Relaxed structures from a DFT study of S on O's site in HfO2 (P21/c)

They can include metastable forms and reference structures, such as a clean host or a free molecule. Learned potentials proposed many of the starting structures, and made any amorphous part.

A periodic cell (Hf48O95S, charge +7, net moment 1 μB), relaxed in HSE06:
144
Lattice="-4.2489 10.3633 -5.2169 4.2489 10.3633 5.2169 11.0918 -5.1816 -5.2374" pbc="T T T"
Hf 7.602 5.142 -8.906
O 6.235 6.444 -7.863
O 6.651 3.827 -7.726
O 6.627 9.014 -7.711
O 8.536 11.076 -7.152
O 8.695 6.363 -7.119
O 8.462 0.862 -7.015
O 3.342 6.032 -7.03
Hf 4.993 4.911 -6.732
Hf 5.044 10.142 -6.747
Hf 7.265 2.351 -6.284
Hf 2.186 7.562 -6.336
O 8.992 8.562 -6.299
Hf 6.946 7.57 -6.196
O 9.11 -1.782 -6.038
O 3.875 3.424 -6.02
O 8.98 3.529 -6.034
O 3.943 8.595 -6.039
O -1.195 8.704 -5.987
O 5.729 1.23 -5.351
O 10.799 6.42 -5.396
O 0.669 11.643 -5.381
O 10.811 1.275 -5.329
O 5.606 6.395 -5.277
O 0.601 6.468 -5.338
O 5.727 11.588 -5.333
O 10.916 11.672 -5.307
O 6.203 3.918 -5.142
O 1.122 9.131 -5.14
O 6.18 9.071 -5.082
O 8.036 6.888 -4.569
O 8.062 11.988 -4.505
O 8.034 1.745 -4.416
O 2.885 6.93 -4.405
O 2.878 12.144 -4.437
Hf 9.783 -2.39 -4.141
Hf 4.634 2.778 -4.148
Hf 9.727 2.831 -4.129
Hf -0.433 7.979 -4.149
Hf 4.58 7.96 -4.081
Hf 9.68 13.115 -4.146
Hf 4.661 13.168 -4.137
Hf 9.784 7.933 -4.05
Hf 11.814 0.264 -3.752
Hf 1.853 10.529 -3.757
Hf 6.88 0.184 -3.747
Hf 1.75 5.395 -3.727
Hf 6.879 5.371 -3.696
Hf 12.011 5.361 -3.682
Hf 6.836 10.565 -3.675
Hf 12 10.591 -3.675
Hf 6.866 15.749 -3.715
O 8.637 -0.859 -3.467
O 8.57 9.433 -3.49
O 3.447 4.268 -3.385
O 8.604 4.347 -3.431
O 3.492 9.539 -3.438
O -1.656 9.598 -3.39
O -1.932 13.339 -3.389
O 8.589 14.644 -3.419
O 3.473 14.681 -3.425
O 5.333 1.328 -2.754
O -0.084 11.746 -2.782
O 10.419 1.349 -2.73
O 0.198 6.513 -2.708
O 5.305 6.511 -2.711
O 10.45 6.513 -2.73
O 5.259 11.692 -2.715
O 10.407 11.693 -2.737
O 5.302 16.88 -2.736
O 5.801 3.85 -2.556
O 0.501 14.281 -2.618
O 5.807 -1.334 -2.538
O 0.656 3.865 -2.541
O 10.904 3.851 -2.522
O 0.688 9.018 -2.521
O 5.734 9.038 -2.48
O 10.905 9.016 -2.52
O 5.782 14.204 -2.523
S -1.486 12.74 -2.084
O 7.612 11.241 -1.86
O 7.62 0.825 -1.838
O 2.523 6.038 -1.843
O 12.764 6.034 -1.824
O 7.641 6.09 -1.849
O 2.353 11.227 -1.845
O 2.494 16.433 -1.808
O 2.531 0.959 -1.729
Hf 4.244 -0.203 -1.584
Hf 4.26 5.033 -1.598
Hf 9.328 10.149 -1.557
Hf -0.921 4.986 -1.535
Hf 9.354 4.99 -1.53
Hf -0.759 9.974 -1.456
Hf 4.197 10.173 -1.494
Hf 4.251 15.353 -1.544
Hf -0.75 15.6 -1.456
Hf 6.567 2.39 -1.216
Hf 1.289 2.469 -1.22
Hf 11.53 2.373 -1.101
Hf 1.365 7.484 -1.083
Hf 6.46 7.591 -1.096
Hf 11.594 7.559 -1.082
Hf 6.409 12.723 -1.095
Hf 1.412 17.983 -1.074
Hf 1.374 12.787 -1.019
O 8.235 3.434 -0.86
O 13.28 3.389 -0.86
O 3.016 8.644 -0.801
O 8.166 8.669 -0.813
O 3.002 13.871 -0.801
O 3.028 3.51 -0.641
O 10.027 6.435 -0.116
O 4.884 6.467 -0.106
O 4.814 11.633 -0.108
O 0.106 1.29 0.022
O 5.532 4.029 -0.016
O 0.299 3.943 0.109
O 10.507 3.888 0.089
O 0.275 9.059 0.12
O 5.332 9.135 0.114
O 10.507 9.089 0.073
O 0.118 14.299 0.084
O 5.327 14.297 0.083
O 0.173 19.446 0.11
Hf 4.202 2.851 0.8
O 2.124 6.728 0.774
O 7.211 6.946 0.784
O 12.375 6.853 0.785
O 2.027 12.105 0.791
O 7.15 12.067 0.795
O 2.076 17.319 0.838
Hf 3.798 7.982 1.053
Hf 8.937 8.007 1.062
Hf 3.783 13.182 1.073
Hf 6.098 5.484 1.504
Hf 6.004 10.574 1.531
O 2.619 9.466 1.82
O 7.714 9.495 1.822
O 2.593 14.678 1.81
O 4.44 6.542 2.513
O 4.425 11.716 2.518
O 4.935 9.042 2.732
Hf 3.356 10.118 3.674

A periodic cell (Hf48O95S, charge -1, net moment 1 μB), relaxed in HSE06:
144
Lattice="-4.2489 10.3633 -5.2169 4.2489 10.3633 5.2169 11.0918 -5.1816 -5.2374" pbc="T T T"
Hf 7.756 5.439 -8.977
O 6.146 6.519 -7.939
O 6.65 3.86 -7.742
O 6.659 9.037 -7.713
O 8.427 0.867 -7.033
O 3.353 6.016 -7.031
O 8.442 5.999 -7.016
O 8.473 11.235 -7.013
Hf 5.08 4.966 -6.755
Hf 5.081 10.151 -6.747
Hf 7.286 2.404 -6.323
Hf 2.174 7.541 -6.317
Hf 7.305 7.55 -6.332
O 9.028 -1.721 -6.055
O 9.035 3.446 -6.071
O -1.078 8.4 -6.063
O 9.036 8.622 -6.07
O 3.909 3.441 -6.014
O 3.931 8.633 -6.04
O 10.838 1.293 -5.352
O 10.843 6.44 -5.353
O 10.846 11.617 -5.351
O 10.759 -3.865 -5.322
O 5.73 1.265 -5.347
O 0.633 6.388 -5.306
O 5.739 6.432 -5.338
O 0.683 11.592 -5.305
O 5.741 11.62 -5.338
O 6.216 3.926 -5.115
O 1.208 9.065 -5.062
O 6.231 9.108 -5.111
O 8.051 1.757 -4.44
O 2.954 6.88 -4.416
O 8.039 6.914 -4.424
O 2.963 12.084 -4.41
O 8.039 12.099 -4.419
Hf 9.766 2.818 -4.157
Hf 4.651 7.988 -4.151
Hf 9.763 7.984 -4.164
O -2.35 12.345 -4.189
Hf 9.767 13.184 -4.156
Hf 9.731 -2.369 -4.113
Hf 4.653 2.791 -4.122
Hf -0.473 7.975 -4.143
Hf -0.496 13.166 -4.124
Hf 4.661 13.165 -4.138
Hf 6.879 0.227 -3.73
Hf 11.982 0.251 -3.681
Hf 1.76 5.405 -3.698
Hf 6.866 5.4 -3.708
Hf 11.993 5.399 -3.706
Hf 1.761 10.587 -3.692
Hf 6.873 10.579 -3.706
Hf 11.952 10.58 -3.726
Hf 6.87 15.76 -3.701
O 8.646 -0.792 -3.457
O -1.61 9.55 -3.472
O 3.468 4.298 -3.405
O 8.595 4.331 -3.44
O 3.493 9.5 -3.42
O 8.598 9.504 -3.442
O 3.481 14.669 -3.427
O 8.587 14.677 -3.427
O 5.321 1.327 -2.721
O 10.425 1.367 -2.726
O 0.18 6.531 -2.714
O 5.301 6.509 -2.726
O 10.42 6.524 -2.741
O 0.172 11.697 -2.718
O 5.308 11.691 -2.724
O 10.395 11.706 -2.74
O 5.281 16.83 -2.74
O 6.035 -1.395 -2.643
O 5.783 3.843 -2.504
O 0.626 3.91 -2.49
O 10.901 3.864 -2.512
O 0.667 9.039 -2.493
O 5.793 9.02 -2.503
O 10.901 9.028 -2.54
O 0.663 14.185 -2.515
O 5.789 14.189 -2.495
O 7.611 0.865 -1.809
O 7.611 6.044 -1.816
O 12.735 6.048 -1.816
O 2.49 6.054 -1.797
O 2.495 11.225 -1.8
O 7.603 11.217 -1.796
O 2.455 16.327 -1.784
Hf 4.478 -0.41 -1.541
Hf -0.953 5.028 -1.525
Hf 4.212 4.962 -1.528
Hf 9.332 4.966 -1.541
Hf 4.222 10.144 -1.535
Hf 9.335 10.147 -1.544
Hf -0.903 10.158 -1.532
Hf -0.886 15.339 -1.534
Hf 4.218 15.319 -1.528
S 2.284 0.508 -1.269
Hf 6.437 2.365 -1.082
Hf 11.557 2.396 -1.091
Hf 6.442 7.549 -1.093
Hf 1.317 7.576 -1.091
Hf 11.56 7.564 -1.115
Hf 1.319 12.736 -1.092
Hf 6.435 12.73 -1.075
Hf 1.359 17.909 -1.084
Hf 1.174 2.582 -1.004
O 3.004 3.464 -0.802
O 8.165 3.46 -0.818
O 13.273 3.479 -0.834
O 3.052 8.638 -0.812
O 8.16 8.628 -0.824
O 3.055 13.792 -0.821
O 4.866 6.436 -0.12
O 9.99 6.434 -0.138
O 4.873 11.601 -0.115
O 10.473 9.121 0.037
O 5.334 3.923 0.095
O 10.47 3.928 0.101
O 0.172 4.011 0.146
O 0.239 9.125 0.111
O 5.366 9.094 0.102
O 0.24 14.29 0.095
O 5.358 14.263 0.123
O 0.214 19.471 0.11
O 2.035 6.945 0.82
O 7.18 6.898 0.805
O 12.259 6.94 0.808
O 2.049 12.104 0.809
O 7.175 12.063 0.856
O 2.027 17.295 0.852
Hf 3.781 7.972 1.083
Hf 8.93 7.966 1.06
Hf 3.772 13.177 1.082
Hf 6.004 5.38 1.514
Hf 6.016 10.525 1.501
O 2.653 4.41 1.776
O 2.627 9.52 1.792
O 7.794 9.487 1.8
O 2.596 14.704 1.787
O 4.443 6.49 2.487
O 4.434 11.74 2.476
O 4.885 8.953 2.671
Hf 3.399 10.17 3.687

A periodic cell (Hf48O95S, charge +7, net moment 1 μB), relaxed in HSE06:
144
Lattice="-4.2489 10.3633 -5.2169 4.2489 10.3633 5.2169 11.0918 -5.1816 -5.2374" pbc="T T T"
Hf 7.611 5.168 -8.947
O 6.227 6.458 -7.895
O 6.657 3.838 -7.733
O 6.636 9.019 -7.728
O 8.524 11.052 -7.156
O 8.661 6.248 -7.084
O 8.454 0.873 -7.031
O 3.349 6.034 -7.036
O 9.104 8.434 -6.803
Hf 5.005 4.912 -6.748
Hf 5.042 10.137 -6.747
Hf 7.249 2.354 -6.29
Hf 2.181 7.552 -6.336
Hf 6.992 7.571 -6.234
O 9.088 -1.766 -6.035
O 3.875 3.433 -6.02
O 8.964 3.505 -6.005
O 3.937 8.6 -6.039
O -1.212 8.709 -5.981
O 11.008 -3.946 -5.318
O 5.717 1.23 -5.348
O 10.79 1.271 -5.333
O 5.646 6.403 -5.306
O 10.83 6.369 -5.305
O 0.605 6.461 -5.334
O 0.637 11.646 -5.311
O 5.728 11.58 -5.331
O 10.908 11.633 -5.323
O 6.201 3.922 -5.146
O 1.116 9.121 -5.14
O 6.205 9.064 -5.105
O 8.066 6.933 -4.597
O 8.061 11.993 -4.504
O 2.898 12.121 -4.459
O 8.012 1.744 -4.406
O 2.905 6.914 -4.42
Hf 9.691 13.115 -4.155
Hf 9.759 -2.399 -4.143
Hf 4.632 2.783 -4.148
Hf 9.704 2.824 -4.112
Hf -0.455 7.989 -4.137
Hf 4.601 7.952 -4.106
Hf 4.661 13.161 -4.137
Hf 9.8 7.894 -4.024
O -2.267 12.271 -3.97
Hf 11.782 0.29 -3.763
Hf 1.886 10.5 -3.773
Hf 6.866 0.181 -3.737
Hf 11.998 5.349 -3.67
Hf 1.746 5.402 -3.721
Hf 6.885 5.378 -3.71
Hf 6.846 10.558 -3.683
Hf 11.988 10.592 -3.681
Hf 6.857 15.745 -3.707
O 8.627 -0.856 -3.461
O 8.582 9.43 -3.509
O 3.436 4.258 -3.371
O 8.612 4.372 -3.441
O -1.654 9.548 -3.36
O 3.513 9.529 -3.443
O 8.587 14.64 -3.428
O 3.475 14.677 -3.432
O 5.32 1.337 -2.729
O 10.403 1.355 -2.72
O 0.195 6.522 -2.704
O 5.316 6.516 -2.732
O 10.44 6.513 -2.687
O 5.257 11.69 -2.716
O 10.402 11.694 -2.741
O 0.513 14.304 -2.681
O 5.296 16.88 -2.727
O 5.812 3.863 -2.573
O -0.231 11.84 -2.59
S -1.642 12.529 -2.59
O 5.796 -1.332 -2.529
O 0.657 3.862 -2.507
O 10.893 3.851 -2.509
O 0.682 9.049 -2.508
O 5.737 9.041 -2.485
O 10.911 9.015 -2.521
O 5.776 14.203 -2.515
O 2.539 6.08 -1.866
O 7.642 6.101 -1.862
O 2.294 11.247 -1.881
O 7.613 11.24 -1.866
O 7.613 0.819 -1.831
O 12.746 6.029 -1.819
O 2.494 16.432 -1.82
O 2.532 0.987 -1.709
Hf 4.229 -0.201 -1.567
Hf 4.261 5.054 -1.614
Hf 9.326 10.149 -1.561
Hf -0.936 4.985 -1.537
Hf 9.348 4.992 -1.517
Hf 4.202 10.176 -1.496
Hf 4.243 15.351 -1.538
Hf -0.755 15.563 -1.506
Hf -0.787 9.953 -1.399
Hf 6.564 2.389 -1.212
Hf 1.259 2.451 -1.162
Hf 11.529 2.374 -1.092
Hf 1.361 7.497 -1.085
Hf 6.463 7.597 -1.099
Hf 11.584 7.556 -1.07
Hf 6.413 12.723 -1.096
Hf 1.395 17.973 -1.08
Hf 1.363 12.783 -0.956
O 8.234 3.427 -0.872
O 13.279 3.383 -0.865
O 3.009 8.663 -0.805
O 8.164 8.676 -0.811
O 2.985 13.881 -0.785
O 2.985 3.63 -0.58
O 10.006 6.43 -0.1
O 4.886 6.472 -0.116
O 4.808 11.64 -0.116
O 5.538 4.024 -0.047
O 0.042 14.258 0.047
O 0.284 3.931 0.138
O 10.502 3.883 0.094
O 0.264 9.021 0.14
O 5.33 9.147 0.105
O 10.496 9.092 0.077
O 5.326 14.295 0.093
O 0.185 19.42 0.1
Hf 4.177 2.904 0.777
O 2.114 6.734 0.769
O 12.339 6.867 0.796
O 7.208 6.955 0.78
O 2.048 12.102 0.813
O 7.153 12.064 0.789
O 2.073 17.297 0.824
Hf 3.795 7.994 1.052
Hf 8.929 8.01 1.071
Hf 3.799 13.187 1.09
Hf 6.099 5.481 1.499
Hf 5.998 10.583 1.534
O 2.615 9.471 1.802
O 7.706 9.502 1.839
O 2.586 14.677 1.809
O 4.434 6.546 2.504
O 4.44 11.723 2.512
O 4.933 9.045 2.723
Hf 3.347 10.125 3.679

A periodic cell (Hf48O95S, charge +8), relaxed in HSE06:
144
Lattice="-4.2489 10.3633 -5.2169 4.2489 10.3633 5.2169 11.0918 -5.1816 -5.2374" pbc="T T T"
Hf 7.601 5.135 -8.945
O 6.244 6.458 -7.886
O 6.673 3.827 -7.741
O 6.653 9.021 -7.708
O 8.533 11.022 -7.147
O 8.455 0.861 -7.011
O 3.347 6.025 -7.025
O 8.602 6.179 -7.016
Hf 5.005 4.909 -6.751
O 9.186 8.401 -6.689
Hf 5.047 10.153 -6.743
Hf 7.257 2.352 -6.281
Hf 2.192 7.563 -6.341
Hf 6.914 7.589 -6.185
O 9.12 -1.781 -6.043
O 3.896 3.419 -6.033
O 9.006 3.48 -6.034
O 3.967 8.585 -6.049
O -1.188 8.706 -5.988
O 5.728 1.232 -5.338
O 10.8 1.275 -5.325
O 5.612 6.399 -5.285
O 10.825 6.354 -5.293
O 0.603 6.477 -5.333
O 0.632 11.643 -5.283
O 5.733 11.59 -5.324
O 10.931 11.651 -5.303
O 6.221 3.932 -5.16
O 1.137 9.131 -5.15
O 6.184 9.082 -5.073
O 8.053 6.96 -4.604
O 8.063 11.993 -4.497
O 2.908 12.133 -4.47
O 8.014 1.764 -4.39
O 2.888 6.951 -4.406
Hf 4.642 2.788 -4.152
Hf 9.689 13.106 -4.152
Hf 9.78 -2.388 -4.139
Hf 9.717 2.818 -4.104
Hf -0.433 7.998 -4.144
Hf 4.587 7.958 -4.079
Hf 4.669 13.171 -4.137
Hf 9.807 7.912 -4.01
Hf 11.794 0.284 -3.761
Hf 1.912 10.506 -3.791
Hf 6.877 0.182 -3.736
Hf 1.754 5.413 -3.73
Hf 6.9 5.378 -3.708
Hf 6.845 10.569 -3.665
Hf 12.002 10.605 -3.67
O -2.155 12.767 -3.7
Hf 6.869 15.752 -3.708
Hf 12.004 5.343 -3.646
O 8.656 -0.835 -3.471
O 8.641 4.396 -3.463
O 8.586 9.437 -3.502
O 3.462 4.29 -3.403
O 3.538 9.556 -3.438
O -1.606 9.68 -3.397
O 3.467 14.68 -3.433
O 8.606 14.652 -3.436
O 5.329 1.347 -2.721
O 10.419 1.36 -2.712
O 0.205 6.529 -2.7
O 5.331 6.528 -2.725
O 10.455 6.526 -2.68
O 5.257 11.702 -2.707
O 10.406 11.697 -2.729
O 0.405 14.349 -2.748
O 5.302 16.886 -2.725
O 5.831 3.869 -2.587
O 5.81 -1.326 -2.535
O 0.668 3.879 -2.533
O 10.903 3.856 -2.506
O 0.695 9.045 -2.517
O 10.92 9.024 -2.52
O 5.739 9.051 -2.463
O -0.301 11.982 -2.515
O 5.782 14.212 -2.521
S -1.698 12.457 -2.352
O 2.55 6.072 -1.866
O 7.651 6.102 -1.86
O 7.614 11.239 -1.852
O 2.241 11.255 -1.893
O 7.612 0.809 -1.823
O 12.758 6.025 -1.801
O 2.479 16.414 -1.802
O 2.54 0.986 -1.703
Hf 4.242 -0.192 -1.572
Hf 4.28 5.064 -1.633
Hf 9.334 10.155 -1.554
Hf -0.925 4.994 -1.535
Hf 9.36 5.006 -1.517
Hf 4.211 10.183 -1.484
Hf 4.254 15.364 -1.544
Hf -0.738 15.606 -1.496
Hf -0.733 9.921 -1.373
Hf 6.584 2.4 -1.221
Hf 1.268 2.467 -1.207
Hf 11.531 2.382 -1.084
Hf 1.381 7.482 -1.079
Hf 6.473 7.603 -1.091
Hf 11.6 7.567 -1.062
Hf 6.417 12.734 -1.094
Hf 1.413 17.988 -1.075
O 8.254 3.428 -0.889
O 13.293 3.371 -0.87
Hf 1.39 12.789 -0.902
O 3.015 8.67 -0.804
O 8.178 8.673 -0.81
O 3.004 13.879 -0.787
O 3.006 3.597 -0.644
O 5.55 4.029 -0.069
O 10.022 6.435 -0.094
O 4.891 6.474 -0.11
O 4.811 11.648 -0.109
O 0.029 1.259 -0.029
O 0.302 3.944 0.12
O 10.513 3.889 0.094
O 10.512 9.096 0.077
O 5.336 9.154 0.112
O 0.071 14.269 0.052
O 5.338 14.309 0.082
O 0.182 19.425 0.097
O 0.296 9.01 0.152
Hf 4.183 2.923 0.74
O 2.13 6.725 0.774
O 12.36 6.878 0.806
O 7.21 6.965 0.793
O 2.062 12.099 0.832
O 7.15 12.088 0.803
O 2.074 17.349 0.859
Hf 3.806 8.001 1.054
Hf 8.941 8.015 1.071
Hf 3.82 13.202 1.09
Hf 6.098 5.491 1.499
Hf 6.012 10.586 1.537
O 2.627 9.473 1.817
O 7.722 9.515 1.833
O 2.598 14.691 1.801
O 4.448 6.586 2.522
O 4.439 11.733 2.518
O 4.951 9.066 2.732
Hf 3.36 10.124 3.681

A periodic cell (Hf48O95S, charge +5, net moment 1 μB), relaxed in HSE06:
144
Lattice="-4.2489 10.3633 -5.2169 4.2489 10.3633 5.2169 11.0918 -5.1816 -5.2374" pbc="T T T"
Hf 7.599 5.216 -8.83
O 6.07 6.454 -7.901
O 6.626 3.831 -7.724
O 6.615 8.987 -7.718
O 8.578 11.122 -7.165
O 8.449 6.18 -7.106
O 8.458 0.851 -7.014
O 3.316 6.022 -7.024
Hf 4.973 4.906 -6.729
Hf 5.059 10.12 -6.742
Hf 7.28 2.362 -6.29
Hf 2.176 7.562 -6.322
Hf 6.966 7.477 -6.246
O 9.002 3.51 -6.068
O 8.764 8.707 -6.058
O 9.096 -1.777 -6.047
O 3.858 3.43 -5.997
O 3.922 8.602 -6.031
O -1.173 8.693 -6.005
O 10.798 6.445 -5.367
O 0.675 11.662 -5.41
O 5.736 1.238 -5.349
O 10.828 1.273 -5.333
O 5.6 6.365 -5.273
O 0.598 6.469 -5.33
O 5.744 11.582 -5.346
O 10.925 11.674 -5.316
O 6.201 3.904 -5.133
O 6.173 9.05 -5.087
O 1.123 9.142 -5.125
O 8.011 6.878 -4.492
O 8.08 11.979 -4.515
O 8.052 1.74 -4.429
O 2.896 6.908 -4.409
O 2.899 12.132 -4.434
Hf -0.027 13.194 -4.312
Hf 9.752 2.839 -4.156
Hf 9.698 13.133 -4.152
Hf 9.769 -2.386 -4.143
Hf 4.636 2.778 -4.139
Hf -0.434 8.005 -4.134
Hf 4.591 7.97 -4.08
Hf 4.669 13.159 -4.141
Hf 9.761 7.936 -4.029
Hf 6.889 0.195 -3.745
Hf 11.859 0.244 -3.746
Hf 1.745 5.399 -3.717
Hf 6.871 5.364 -3.685
Hf 12.006 5.374 -3.707
Hf 6.848 10.55 -3.692
Hf 1.813 10.561 -3.718
Hf 11.998 10.591 -3.683
Hf 6.852 15.747 -3.712
O 8.624 -0.868 -3.46
O -1.633 9.646 -3.467
O 3.52 14.71 -3.452
O 3.426 4.245 -3.353
O 8.599 4.325 -3.428
O 8.571 9.441 -3.438
O 3.474 9.498 -3.395
O 8.555 14.618 -3.41
O -1.886 13.696 -3.255
O 5.343 1.325 -2.762
O 0.236 11.723 -2.817
O 10.446 1.33 -2.744
O 0.193 6.517 -2.712
O 5.292 6.499 -2.698
O 10.445 6.504 -2.72
O 5.281 11.68 -2.728
O 10.414 11.696 -2.743
O 5.298 16.888 -2.733
O 0.701 14.344 -2.647
O 5.809 -1.328 -2.527
O 5.783 3.841 -2.543
O 10.91 3.839 -2.528
O 0.649 3.864 -2.538
O 0.647 9.029 -2.504
O 5.766 9.025 -2.485
O 10.906 9.014 -2.513
O 5.782 14.196 -2.515
O 7.619 11.249 -1.858
S -1.456 13.15 -1.865
O 7.639 0.833 -1.843
O 2.505 6.04 -1.825
O 12.769 6.042 -1.827
O 7.631 6.059 -1.82
O 2.472 11.232 -1.798
O 2.506 16.449 -1.805
O 2.531 0.957 -1.74
Hf 4.252 -0.193 -1.573
Hf 4.237 5.013 -1.568
Hf -0.918 4.986 -1.533
Hf 9.357 4.969 -1.53
Hf -0.859 10.113 -1.522
Hf 4.212 10.157 -1.5
Hf 9.331 10.155 -1.548
Hf 4.241 15.35 -1.536
Hf -0.702 15.599 -1.485
Hf 6.554 2.38 -1.203
Hf 1.305 2.481 -1.214
Hf 11.551 2.356 -1.114
Hf 1.333 7.528 -1.091
Hf 11.586 7.549 -1.085
Hf 6.466 7.581 -1.094
Hf 6.407 12.716 -1.094
Hf 1.346 12.756 -1.091
Hf 1.416 18.004 -1.064
O 8.234 3.424 -0.854
O 13.279 3.408 -0.855
O 3.021 8.637 -0.791
O 8.176 8.667 -0.814
O 2.999 13.862 -0.82
O 3.024 3.477 -0.585
O 10.014 6.428 -0.116
O 4.891 6.455 -0.101
O 4.837 11.629 -0.101
O 0.132 1.317 0.047
O 5.523 4.005 -0.008
O 0.286 3.95 0.1
O 10.51 3.884 0.085
O 0.25 9.105 0.099
O 5.343 9.125 0.12
O 10.51 9.094 0.08
O 0.115 14.31 0.094
O 5.322 14.298 0.089
O 0.178 19.466 0.121
O 2.122 6.748 0.773
O 12.354 6.85 0.777
O 7.216 6.976 0.789
O 2.027 12.1 0.774
O 7.162 12.06 0.796
O 2.072 17.335 0.852
Hf 3.794 7.987 1.052
Hf 8.939 8.016 1.07
Hf 3.762 13.175 1.054
Hf 6.116 5.477 1.493
Hf 6.005 10.579 1.534
O 2.621 9.47 1.823
O 7.725 9.51 1.818
O 2.597 14.685 1.802
O 4.462 6.565 2.507
O 4.423 11.719 2.52
O 4.94 9.056 2.737
Hf 3.365 10.124 3.68

A periodic cell (Hf48O95S, charge +6), relaxed in HSE06:
144
Lattice="-4.2489 10.3633 -5.2169 4.2489 10.3633 5.2169 11.0918 -5.1816 -5.2374" pbc="T T T"
Hf 7.62 5.146 -8.966
O 6.314 6.435 -7.851
O 6.658 3.832 -7.754
S 8.684 8.015 -7.773
O 6.501 9.103 -7.689
O 8.474 0.891 -7.03
O 3.362 6.054 -7.038
O 8.477 11.089 -7.016
Hf 4.993 4.894 -6.753
Hf 4.977 10.206 -6.729
O 9.578 8.203 -6.578
Hf 7.301 2.383 -6.302
Hf 2.176 7.568 -6.329
Hf 6.778 7.608 -6.17
O 9.061 -1.744 -6.035
O 3.872 3.431 -6.025
O 8.992 3.627 -6.029
O 3.945 8.595 -6.027
O -1.219 8.729 -5.949
O 5.741 1.247 -5.372
O 0.663 11.655 -5.363
O 10.805 1.289 -5.341
O 5.535 6.379 -5.253
O 10.87 6.37 -5.346
O 0.589 6.472 -5.337
O 5.719 11.609 -5.331
O 10.903 11.655 -5.344
O 6.202 3.926 -5.154
O 1.115 9.141 -5.119
O 6.126 9.102 -5.035
O 8.068 6.85 -4.822
O 8.028 12.046 -4.458
O 8.042 1.765 -4.438
O 2.855 6.928 -4.383
O 2.918 12.125 -4.442
Hf 9.718 -2.347 -4.166
Hf 4.631 2.785 -4.153
Hf 9.725 2.877 -4.153
Hf -0.093 13.14 -4.242
Hf 9.691 13.112 -4.164
Hf 9.816 7.905 -4.118
Hf -0.433 7.98 -4.137
Hf 4.669 13.174 -4.135
Hf 4.53 7.971 -4.021
Hf 6.847 0.22 -3.76
Hf 11.804 0.326 -3.736
Hf 1.741 5.377 -3.713
Hf 6.852 5.378 -3.711
Hf 12.025 5.379 -3.7
Hf 1.83 10.581 -3.713
Hf 6.846 10.574 -3.671
Hf 11.993 10.593 -3.696
Hf 6.856 15.755 -3.716
O 8.569 9.394 -3.557
O 8.57 -0.84 -3.466
O -2.049 12.112 -3.523
O 3.439 4.251 -3.365
O 8.577 4.36 -3.431
O 3.482 9.525 -3.384
O 3.498 14.687 -3.429
O 8.597 14.659 -3.433
O -1.662 9.594 -3.302
O 5.298 1.35 -2.751
O 10.41 11.692 -2.755
O 10.387 1.401 -2.721
O 0.198 6.5 -2.711
O 5.28 6.498 -2.691
O 10.436 6.53 -2.748
O 0.289 11.685 -2.729
O 5.286 11.696 -2.71
O 5.313 16.891 -2.735
O 5.809 3.876 -2.553
O 0.655 14.276 -2.603
O 5.801 -1.318 -2.524
O 0.649 3.853 -2.522
O 10.892 3.881 -2.528
O 0.72 8.979 -2.503
O 5.765 9.029 -2.47
O 10.899 9.015 -2.536
O 5.795 14.21 -2.515
O 7.576 0.874 -1.855
O 7.674 6.165 -1.942
O 7.63 11.23 -1.858
O 2.498 5.986 -1.795
O 12.753 6.051 -1.828
O 2.5 11.222 -1.771
O 2.516 16.456 -1.831
O 2.5 0.929 -1.725
Hf 4.237 -0.196 -1.556
Hf 9.341 10.144 -1.568
Hf -0.923 4.996 -1.539
Hf 4.228 4.975 -1.543
Hf 9.342 4.996 -1.542
Hf -0.657 10.044 -1.484
Hf 4.225 10.161 -1.475
Hf 4.241 15.341 -1.538
Hf -0.75 15.531 -1.511
Hf 6.512 2.417 -1.176
Hf 1.283 2.461 -1.198
Hf 11.531 2.387 -1.095
Hf 1.374 7.487 -1.076
Hf 6.456 7.583 -1.095
Hf 11.565 7.561 -1.103
Hf 1.349 12.748 -1.09
Hf 6.41 12.715 -1.094
Hf 1.404 17.965 -1.084
O 13.274 3.412 -0.862
O 8.192 3.481 -0.843
O 3.057 8.598 -0.803
O 8.16 8.685 -0.812
O 3.009 13.863 -0.816
O 3.028 3.418 -0.609
O 4.889 6.435 -0.099
O 10.017 6.443 -0.129
O 4.852 11.63 -0.094
O -0.001 1.273 -0.037
O 5.468 3.966 0.029
O 0.254 3.944 0.138
O 10.491 3.908 0.087
O 0.304 9.054 0.104
O 5.353 9.119 0.134
O 10.489 9.102 0.069
O 0.135 14.316 0.105
O 5.336 14.297 0.088
O 0.185 19.439 0.083
O 2.095 6.794 0.826
O 7.233 6.911 0.753
O 12.353 6.862 0.777
O 2.033 12.122 0.798
O 7.176 12.053 0.789
O 2.07 17.321 0.831
Hf 3.808 7.984 1.067
Hf 8.923 8.013 1.063
Hf 3.762 13.176 1.058
Hf 6.094 5.447 1.496
Hf 6.007 10.578 1.54
O 2.637 9.488 1.799
O 7.708 9.479 1.845
O 2.598 14.692 1.81
O 2.334 4.036 1.869
O 4.432 6.507 2.498
O 4.426 11.711 2.503
O 4.93 9.024 2.729
Hf 3.355 10.14 3.668
